Relaxed structures: P4/nmm LaSF(001) on F-43m InP(110)

3 cells of LaSF(001) on 2 of InP(110), with [100] along [1-10]; the film is strained by +3.1% and −2.8% in the plane and +0.0% along its normal. The learned potential PET-MAD placed the film on the substrate, for up to three pairs of terminations. DFT then relaxed up to 6 Å on each side of the interface, with the rest of the substrate held and the rest of the film rigid, and the same atoms of each slab alone.

The interface (18 F, 22 In, 18 La, 22 P and 18 S atoms), relaxed in r2SCAN+rVV10:
98
Lattice="4.162 0 0 0 11.772 0 0 0 56" pbc="T T F"
P 2.079 4.235 6.915
P 2.079 10.121 6.915
In 4.16 5.468 7.576
In 4.16 11.354 7.576
In 2.084 2.93 9.136
In 2.084 8.816 9.136
P 0.002 1.466 9.235
P 0.002 7.352 9.235
P 2.082 4.383 11.269
In 0.002 5.865 11.329
P 2.082 10.269 11.269
In 0.002 11.752 11.329
P 0 1.472 13.375
In 2.081 2.943 13.375
P 0 7.358 13.375
In 2.081 8.829 13.375
In 0 0 15.456
P 2.081 4.415 15.456
In 0 5.886 15.456
P 2.081 10.3 15.456
P 0 1.472 17.537
In 2.081 2.943 17.537
P 0 7.358 17.537
In 2.081 8.829 17.537
In 0 0 19.619
P 2.081 4.415 19.619
In 0 5.886 19.619
P 2.081 10.3 19.619
P 0 1.472 21.7
In 2.081 2.943 21.7
P 0 7.358 21.7
In 2.081 8.829 21.7
In 4.16 5.769 23.703
P 2.079 10.395 23.734
In 4.16 0.092 23.835
P 2.079 4.304 23.851
P 4.159 7.392 25.625
In 2.078 8.791 25.684
P 4.159 1.465 26.045
In 2.078 2.976 26.092
In 4.158 5.972 27.672
In 4.158 11.28 27.694
P 2.077 9.889 27.932
P 2.077 4.608 28.057
S 4.157 7.241 30.029
S 4.157 11.345 30.347
S 4.157 3.213 30.424
La 2.076 5.208 31.021
La 2.076 9.22 30.969
La 2.076 1.415 31.313
F 2.076 7.264 32.558
F 4.157 9.179 32.615
F 4.157 5.342 32.694
F 2.076 11.112 32.685
F 2.076 3.377 32.776
F 4.157 1.335 32.852
La 4.157 7.25 34.249
La 4.157 3.355 34.317
La 4.157 11.142 34.319
S 2.076 1.364 35.114
S 2.076 5.288 35.114
S 2.076 9.212 35.114
S 4.156 3.326 37.222
S 4.156 7.25 37.222
S 4.156 11.174 37.222
La 2.076 1.364 38.038
La 2.076 5.288 38.038
La 2.076 9.212 38.038
F 4.156 1.365 39.648
F 2.075 3.326 39.619
F 4.156 5.288 39.648
F 2.075 7.25 39.619
F 4.156 9.213 39.648
F 2.075 11.174 39.619
La 4.157 3.326 41.228
La 4.157 7.25 41.228
La 4.157 11.174 41.228
S 2.076 1.364 42.044
S 2.076 5.288 42.044
S 2.076 9.212 42.044
S 4.156 3.326 44.153
S 4.156 7.25 44.153
S 4.156 11.174 44.153
La 2.078 1.363 44.968
La 2.078 5.287 44.968
La 2.078 9.211 44.968
F 0.002 1.361 46.601
F 2.081 3.323 46.554
F 0.002 5.285 46.601
F 2.081 7.247 46.554
F 0.002 9.209 46.601
F 2.081 11.171 46.554
La 0.002 3.323 48.197
La 0.002 7.247 48.197
La 0.002 11.171 48.197
S 2.08 1.367 49.084
S 2.08 5.291 49.084
S 2.08 9.215 49.084

The strained slab of P4/nmm LaSF(001) alone (18 F, 18 La and 18 S atoms), relaxed in r2SCAN+rVV10:
54
Lattice="4.162 0 0 0 11.772 0 0 0 32" pbc="T T F"
S 4.152 3.327 6.573
S 4.152 7.251 6.573
S 4.152 11.175 6.573
La 2.072 1.365 7.467
La 2.072 5.289 7.467
La 2.072 9.213 7.467
F 2.072 3.327 9.037
F 2.072 7.251 9.037
F 2.072 11.175 9.037
F 4.153 1.364 9.093
F 4.153 5.288 9.093
F 4.153 9.212 9.093
La 4.153 3.326 10.66
La 4.153 7.25 10.66
La 4.153 11.174 10.66
S 2.072 1.365 11.479
S 2.072 5.289 11.479
S 2.072 9.213 11.479
S 4.153 3.326 13.588
S 4.153 7.25 13.588
S 4.153 11.174 13.588
La 2.072 1.365 14.404
La 2.072 5.288 14.404
La 2.072 9.213 14.404
F 4.152 1.365 16.014
F 2.072 3.326 15.985
F 4.152 5.289 16.014
F 2.072 7.25 15.985
F 4.152 9.213 16.014
F 2.072 11.174 15.985
La 4.153 3.327 17.594
La 4.153 7.251 17.594
La 4.153 11.175 17.594
S 2.072 1.365 18.41
S 2.072 5.289 18.41
S 2.072 9.213 18.41
S 4.153 3.326 20.519
S 4.153 7.25 20.519
S 4.153 11.174 20.519
La 2.074 1.363 21.334
La 2.074 5.287 21.334
La 2.074 9.211 21.334
F 2.077 3.323 22.92
F 2.077 7.247 22.92
F 2.077 11.171 22.92
F 4.16 1.362 22.967
F 4.16 5.286 22.967
F 4.16 9.21 22.967
La 4.16 3.323 24.563
La 4.16 7.247 24.563
La 4.16 11.171 24.563
S 2.076 1.367 25.45
S 2.076 5.291 25.45
S 2.076 9.215 25.45
